Relaxed surfaces of BaCu3Al2 (Cmcm)

Miller indices refer to the conventional cell with roughly a = 10.6 Å, b = 8.1 Å, c = 5.3 Å. A slab's termination, or an adsorbate's site, needn't be the most stable one. Unless it was free, the lattice is the bulk crystal's, which may come from another functional.

A (110) slab with Al2Ba3Cu beyond the crystal's formula (Al8Ba6Cu10), relaxed in r2SCAN:
24
Lattice="5.2777 0 0 0 6.6468 0 0 0 30.7715" pbc="T T F"
Ba 3.958 4.238 7.949
Ba 1.319 0.916 10.019
Al 0.01 4.264 11.038
Al 2.629 4.264 11.038
Cu 3.958 2.251 11.69
Cu 3.958 6.262 11.678
Cu 1.319 2.888 12.65
Cu 1.319 5.54 12.732
Al 2.645 0.92 13.411
Al 5.271 0.92 13.411
Ba 3.958 4.304 14.364
Cu 1.319 6.337 15.216
Cu 3.958 0.672 15.556
Ba 1.319 2.706 16.407
Al 0.006 6.089 17.36
Al 2.632 6.089 17.36
Cu 3.958 1.469 18.04
Cu 3.958 4.122 18.122
Cu 1.319 0.748 19.094
Cu 1.319 4.758 19.081
Al 2.649 2.745 19.734
Al 5.268 2.745 19.734
Ba 3.958 6.094 20.752
Ba 1.319 2.771 22.822

A (110) slab with Al2Ba5Cu beyond the crystal's formula (Al16Ba12Cu22), relaxed in r2SCAN:
50
Lattice="6.6468 0 0 0 10.5554 0 0 0 30.7715" pbc="T T F"
Ba 4.255 1.527 7.807
Ba 4.251 6.387 7.813
Cu 4.259 9.235 8.928
Ba 0.922 9.237 9.879
Ba 0.927 3.954 10.069
Al 4.269 0.037 10.98
Al 4.267 7.881 10.982
Al 4.268 2.662 11.051
Al 4.267 5.255 11.054
Cu 2.262 1.319 11.732
Cu 6.258 1.324 11.726
Cu 2.251 6.597 11.711
Cu 6.261 6.592 11.71
Cu 2.896 9.241 12.582
Cu 2.897 3.954 12.685
Cu 5.544 9.241 12.669
Cu 5.547 3.954 12.761
Al 0.933 2.632 13.45
Al 0.929 5.281 13.438
Al 0.925 7.921 13.39
Al 0.929 10.553 13.402
Ba 4.309 1.319 14.378
Ba 4.302 6.597 14.361
Cu 6.327 3.946 15.228
Cu 6.339 9.247 15.197
Cu 0.683 6.61 15.543
Cu 0.67 1.309 15.575
Ba 2.708 3.958 16.411
Ba 2.7 9.236 16.393
Al 6.081 5.274 17.333
Al 6.077 7.923 17.322
Al 6.08 0.002 17.369
Al 6.084 2.634 17.381
Cu 1.463 6.602 18.01
Cu 1.465 1.314 18.103
Cu 4.113 6.601 18.086
Cu 4.113 1.314 18.189
Cu 0.752 9.231 19.045
Cu 4.748 9.237 19.039
Cu 0.749 3.963 19.062
Cu 4.759 3.958 19.06
Al 2.743 5.301 19.718
Al 2.741 7.894 19.72
Al 2.742 2.674 19.79
Al 2.741 10.518 19.792
Ba 6.082 6.601 20.703
Ba 6.087 1.318 20.892
Cu 2.75 1.32 21.843
Ba 2.758 4.168 22.958
Ba 2.754 9.028 22.964

A (110) slab with Al2Ba6Cu2 beyond the crystal's formula (Al14Ba12Cu20), relaxed in r2SCAN:
46
Lattice="8.4873 0 0 1.9236 8.2665 0 0 0 30.7715" pbc="T T F"
Ba 2.283 3.169 8.035
Ba 8.492 7.134 9.007
Ba 6.694 3.501 10.049
Ba 3.772 7.665 10.085
Al 1.67 4.738 10.9
Al 3.355 2.63 11.086
Al 4.989 0.588 11.152
Cu 0.948 2.388 11.638
Cu 7.408 0.798 11.661
Cu 4.093 4.887 11.758
Cu 6.223 6.548 11.751
Cu 8.298 4.958 12.518
Cu 1.888 6.546 12.592
Cu 3.107 0.78 12.749
Cu 5.163 2.449 12.795
Al 0.731 0.567 13.403
Al 7.615 2.674 13.425
Al 5.968 4.735 13.444
Al 4.291 6.769 13.453
Ba 2.529 3.722 14.319
Ba 7.81 7.822 14.313
Cu 5.801 2.9 15.209
Cu 2.479 7.043 15.213
Cu 8.216 1.449 15.558
Cu 4.894 5.592 15.563
Ba 2.884 0.67 16.458
Ba 8.166 4.77 16.452
Al 6.404 1.723 17.318
Al 4.727 3.757 17.327
Al 3.08 5.818 17.347
Al 9.964 7.925 17.368
Cu 5.532 6.043 17.977
Cu 7.588 7.712 18.022
Cu 8.807 1.945 18.179
Cu 2.397 3.534 18.254
Cu 4.472 1.944 19.021
Cu 6.602 3.605 19.013
Cu 9.747 6.104 19.134
Cu 3.287 7.694 19.11
Al 5.705 7.904 19.619
Al 7.34 5.862 19.685
Al 9.025 3.754 19.871
Ba 6.923 0.827 20.686
Ba 4.001 4.991 20.723
Ba 2.203 1.358 21.765
Ba 8.412 5.323 22.737

A (110) slab with BaCu beyond the crystal's formula (Al14Ba8Cu22), relaxed in r2SCAN:
44
Lattice="8.4873 0 0 1.9236 8.2665 0 0 0 26.4751" pbc="T T F"
Ba 5.392 2.683 7.91
Ba 2.017 6.74 7.921
Al 1.994 1.569 8.796
Al 8.789 3.679 8.812
Al 5.593 7.716 8.782
Cu 7.173 5.743 8.946
Cu 8.1 1.386 9.603
Cu 2.684 3.831 9.607
Cu 4.757 5.514 9.623
Cu 7.91 8.043 9.611
Cu 3.646 7.929 10.402
Cu 3.853 1.348 10.484
Cu 6.932 3.815 10.451
Cu 9.043 5.459 10.537
Al 6.238 1.594 11.316
Al 4.567 3.636 11.292
Al 2.922 5.701 11.319
Al 9.794 7.773 11.292
Ba 6.402 6.777 12.148
Ba 1.209 2.592 12.216
Cu 4.401 1.808 13.044
Cu 9.586 5.953 13.056
Cu 6.851 0.36 13.42
Cu 3.549 4.505 13.431
Ba 6.741 3.721 14.259
Ba 3.472 7.802 14.328
Al 5.028 0.612 15.157
Al 3.383 2.677 15.183
Al 1.712 4.718 15.16
Al 8.567 6.806 15.183
Cu 7.395 0.853 15.938
Cu 1.018 2.497 16.024
Cu 4.097 4.965 15.991
Cu 6.228 6.65 16.073
Cu 3.194 0.798 16.852
Cu 5.266 2.482 16.868
Cu 8.337 4.927 16.872
Cu 1.964 6.536 16.864
Cu 0.778 0.57 17.529
Al 7.648 2.634 17.664
Al 5.956 4.743 17.679
Al 4.281 6.863 17.693
Ba 2.558 3.629 18.565
Ba 7.857 7.839 18.554

A (110) slab with Al2BaCu beyond the crystal's formula (Al8Ba4Cu10), relaxed in r2SCAN:
22
Lattice="5.2777 0 0 0 6.6468 0 0 0 26.4751" pbc="T T F"
Ba 1.319 5.828 7.908
Al 0 2.526 8.808
Al 2.639 2.526 8.808
Cu 3.958 0.543 9.608
Cu 3.958 4.494 9.594
Cu 1.319 1.151 10.46
Cu 1.319 3.817 10.533
Al 2.641 5.834 11.285
Al 5.275 5.834 11.285
Ba 3.958 2.561 12.211
Cu 1.319 4.572 13.053
Cu 3.958 5.58 13.422
Ba 1.319 0.944 14.264
Al 0.003 4.318 15.19
Al 2.636 4.318 15.19
Cu 3.958 6.335 15.942
Cu 3.958 2.354 16.015
Cu 1.319 2.962 16.867
Cu 1.319 5.658 16.882
Al 0 0.979 17.667
Al 2.639 0.979 17.667
Ba 3.958 4.324 18.567

A (110) slab with BaCu3 beyond the crystal's formula (Al6Ba4Cu12), relaxed in r2SCAN:
22
Lattice="5.2777 0 0 0 6.6468 0 0 0 26.4751" pbc="T T F"
Ba 1.205 5.823 7.914
Al 2.662 2.529 8.787
Cu 5.227 2.545 8.935
Cu 3.907 0.511 9.603
Cu 3.889 4.546 9.601
Cu 1.332 1.161 10.408
Cu 1.351 3.838 10.5
Al 2.613 5.864 11.325
Al 5.271 5.856 11.294
Ba 3.984 2.572 12.152
Cu 1.306 4.578 13.051
Cu 3.972 5.573 13.424
Ba 1.293 0.932 14.323
Al 0.007 4.295 15.181
Al 2.665 4.288 15.151
Cu 3.927 6.314 15.975
Cu 3.946 2.343 16.067
Cu 1.371 2.994 16.872
Cu 1.388 5.605 16.874
Cu 0.05 0.96 17.54
Al 2.615 0.976 17.688
Ba 4.072 4.329 18.561

A (110) slab with Al6Ba6Cu2 beyond the crystal's formula (Al18Ba12Cu20), relaxed in r2SCAN:
50
Lattice="6.6468 0 0 0 10.5554 0 0 0 32.515" pbc="T T F"
Ba 4.476 7.569 8.832
Ba 2.808 1.395 8.854
Al 5.985 1.256 10.024
Ba 0.848 4.22 10.823
Ba 0.974 9.021 11.011
Al 4.32 2.643 11.724
Al 4.3 10.477 11.69
Al 4.244 5.326 11.755
Al 4.279 7.89 12.089
Cu 2.27 1.342 12.41
Cu 6.36 1.284 12.483
Cu 2.291 6.542 12.704
Cu 6.249 6.55 12.681
Cu 2.874 3.944 13.355
Cu 5.561 3.991 13.472
Cu 2.95 9.299 13.562
Cu 5.577 9.286 13.627
Al 0.919 2.628 14.236
Al 0.974 0.025 14.301
Al 0.947 5.262 14.344
Al 0.973 7.927 14.35
Ba 4.294 1.324 15.114
Ba 4.317 6.599 15.299
Cu 6.313 3.928 16.041
Cu 6.36 9.24 16.105
Cu 0.649 1.315 16.41
Cu 0.696 6.628 16.474
Ba 2.693 3.956 17.216
Ba 2.716 9.231 17.401
Al 6.036 2.628 18.165
Al 6.062 5.293 18.171
Al 6.035 10.53 18.214
Al 6.091 7.928 18.279
Cu 1.432 1.269 18.888
Cu 4.059 1.257 18.953
Cu 1.449 6.565 19.043
Cu 4.135 6.612 19.16
Cu 0.76 4.005 19.834
Cu 4.718 4.014 19.811
Cu 0.65 9.272 20.032
Cu 4.739 9.214 20.105
Al 2.731 2.665 20.426
Al 2.71 0.078 20.825
Al 2.765 5.229 20.76
Al 2.689 7.912 20.791
Ba 6.035 1.534 21.504
Ba 6.162 6.336 21.692
Al 1.025 9.3 22.491
Ba 2.533 2.986 23.683
Ba 4.201 9.161 23.661

A (110) slab with Ba6Cu2 beyond the crystal's formula (Al12Ba12Cu20), relaxed in r2SCAN:
44
Lattice="6.6468 0 0 0 10.5554 0 0 0 30.7715" pbc="T T F"
Ba 4.264 6.619 7.915
Ba 4.289 1.36 9.816
Ba 0.956 4.06 10.044
Ba 0.963 9.15 10.065
Al 4.297 5.158 10.887
Al 4.3 8.045 10.911
Cu 2.335 6.6 11.677
Cu 6.252 6.593 11.669
Cu 6.461 1.289 11.828
Cu 2.171 1.334 11.867
Cu 2.954 3.881 12.529
Cu 5.579 3.917 12.615
Cu 2.975 9.311 12.577
Cu 5.588 9.312 12.625
Al 0.974 5.275 13.387
Al 0.981 7.905 13.383
Al 0.966 2.704 13.535
Al 1.005 10.518 13.574
Ba 4.335 1.344 14.2
Ba 4.319 6.574 14.248
Cu 6.317 9.18 15.154
Cu 6.354 3.985 15.252
Cu 0.655 6.57 15.52
Cu 0.692 1.376 15.617
Ba 2.691 3.981 16.523
Ba 2.675 9.211 16.571
Al 6.004 0.037 17.198
Al 6.044 7.852 17.236
Al 6.029 2.651 17.389
Al 6.035 5.28 17.385
Cu 1.421 1.243 18.147
Cu 4.035 1.244 18.195
Cu 1.43 6.638 18.156
Cu 4.055 6.674 18.243
Cu 4.838 9.221 18.905
Cu 0.548 9.267 18.944
Cu 0.758 3.962 19.103
Cu 4.675 3.956 19.095
Al 2.709 2.51 19.861
Al 2.713 5.397 19.884
Ba 6.047 1.405 20.707
Ba 6.053 6.495 20.728
Ba 2.721 9.195 20.956
Ba 2.746 3.936 22.856
